Relaxed structures from a DFT study of BCl3 adsorbed on a free monolayer of MoS2, with one top S in 16 missing

They can include metastable forms and reference structures, such as a clean host or a free molecule. Learned potentials proposed many of the starting structures, and made any amorphous part.

A slab (BCl3Mo16S31), relaxed in r2SCAN+rVV10 with the first atom held:
51
Lattice="12.6927 0 0 -6.3464 10.9922 0 0 0 24" pbc="T T F"
S 1.587 0.916 5.052
S 6.33 9.175 5.001
S 4.749 0.934 5.105
S 7.914 0.932 5.108
S 11.074 0.913 5.056
S -0.015 3.678 5.081
S 3.168 3.674 5.096
S 6.33 3.674 5.106
S 9.495 3.672 5.095
S -1.603 6.427 5.08
S 1.573 6.428 5.083
S 4.766 6.421 5.056
S 7.894 6.42 5.053
S -3.194 9.197 5.053
S -0.013 9.186 5.096
S 3.164 9.197 5.058
Mo -0.016 1.815 6.609
Mo 3.152 1.835 6.648
Mo 9.51 1.836 6.65
Mo -1.607 4.592 6.638
Mo 1.576 4.592 6.639
Mo 4.752 4.605 6.65
Mo 7.911 4.604 6.648
Mo -0.016 7.348 6.639
Mo -3.217 7.356 6.608
Mo 3.185 7.359 6.613
Mo 6.331 7.399 6.57
Mo -4.825 10.065 6.566
Mo -1.612 10.093 6.648
Mo 4.794 10.063 6.572
Mo 6.331 1.847 6.666
Mo 1.584 10.091 6.652
S 1.523 0.858 8.163
S 4.733 0.924 8.214
S 7.929 0.925 8.215
S 11.139 0.858 8.167
S -0.016 3.655 8.177
S 3.154 3.68 8.203
S 6.332 3.692 8.214
S 9.508 3.682 8.202
S -1.624 6.438 8.178
S 1.59 6.438 8.178
S 4.786 6.504 8.167
S 7.876 6.502 8.163
S -3.275 9.172 8.154
S -0.016 9.171 8.204
S 3.247 9.171 8.168
Cl 6.693 9.148 10.689
B -4.347 9.144 11.248
Cl -3.525 10.65 11.539
Cl -3.536 7.635 11.55

A slab (BCl3Mo16S31), relaxed in r2SCAN+rVV10 with the first atom held:
51
Lattice="12.6927 0 0 -6.3464 10.9922 0 0 0 24" pbc="T T F"
S 1.587 0.916 5.052
S 6.329 9.174 5
S 4.749 0.934 5.104
S 7.912 0.934 5.105
S 11.072 0.914 5.052
S -0.016 3.679 5.08
S 3.168 3.676 5.096
S 6.33 3.676 5.107
S 9.493 3.675 5.095
S -1.604 6.428 5.08
S 1.572 6.429 5.082
S 4.766 6.423 5.057
S 7.893 6.422 5.055
S -3.194 9.197 5.052
S -0.016 9.187 5.096
S 3.163 9.197 5.056
Mo -0.019 1.817 6.608
Mo 3.154 1.838 6.647
Mo 9.508 1.837 6.647
Mo -1.607 4.593 6.637
Mo 1.575 4.592 6.638
Mo 7.91 4.606 6.65
Mo -0.016 7.349 6.638
Mo -3.217 7.359 6.609
Mo 3.184 7.36 6.613
Mo 6.331 7.4 6.572
Mo -4.823 10.062 6.566
Mo -1.615 10.093 6.648
Mo 1.583 10.093 6.65
Mo 4.792 10.064 6.57
Mo 6.33 1.848 6.665
Mo 4.75 4.606 6.651
S 1.525 0.859 8.153
S 4.732 0.925 8.213
S 7.928 0.926 8.213
S 11.135 0.858 8.163
S -0.017 3.655 8.177
S 3.153 3.681 8.203
S 6.331 3.692 8.215
S 9.508 3.682 8.202
S -1.624 6.439 8.177
S 1.589 6.439 8.178
S 4.784 6.507 8.168
S 7.878 6.506 8.166
S -3.277 9.171 8.163
S -0.017 9.172 8.202
S 3.245 9.173 8.167
Cl 6.497 9.511 10.699
B -5.37 10.946 11.246
Cl 0.077 1.414 11.546
Cl -3.653 10.904 11.531

A slab (BCl3Mo16S31), relaxed in r2SCAN+rVV10 with the first atom held:
51
Lattice="12.6927 0 0 -6.3464 10.9922 0 0 0 24" pbc="T T F"
S 1.587 0.916 5.052
S 6.331 9.178 5.003
S 4.749 0.936 5.101
S 7.914 0.936 5.102
S 11.075 0.916 5.053
S -0.015 3.679 5.076
S 3.168 3.676 5.09
S 6.331 3.678 5.102
S 9.494 3.676 5.091
S -1.604 6.431 5.076
S 1.574 6.431 5.079
S 4.768 6.426 5.053
S 7.894 6.425 5.053
S -3.196 9.201 5.053
S -0.015 9.189 5.091
S 3.166 9.2 5.053
Mo -0.015 1.819 6.607
Mo 3.153 1.839 6.644
Mo 9.51 1.839 6.646
Mo -1.606 4.595 6.633
Mo 1.576 4.593 6.634
Mo 4.751 4.608 6.645
Mo 7.911 4.608 6.646
Mo -3.216 7.362 6.607
Mo -0.018 7.352 6.634
Mo 3.187 7.363 6.609
Mo 6.331 7.401 6.571
Mo -4.823 10.067 6.571
Mo -1.614 10.095 6.645
Mo 1.583 10.094 6.645
Mo 4.793 10.066 6.57
Mo 6.331 1.85 6.661
S 1.526 0.863 8.163
S 4.734 0.928 8.21
S 7.928 0.927 8.21
S 11.137 0.863 8.163
S -0.016 3.659 8.174
S 3.156 3.683 8.197
S 6.331 3.694 8.21
S 9.509 3.684 8.198
S -1.623 6.44 8.173
S 1.59 6.44 8.168
S 4.784 6.505 8.165
S 7.879 6.505 8.164
S -3.273 9.174 8.163
S -0.015 9.174 8.199
S 3.244 9.175 8.163
Cl 1.672 4.689 11.492
B 1.56 6.426 11.471
Cl -0.001 7.197 11.485
Cl 3.008 7.393 11.482
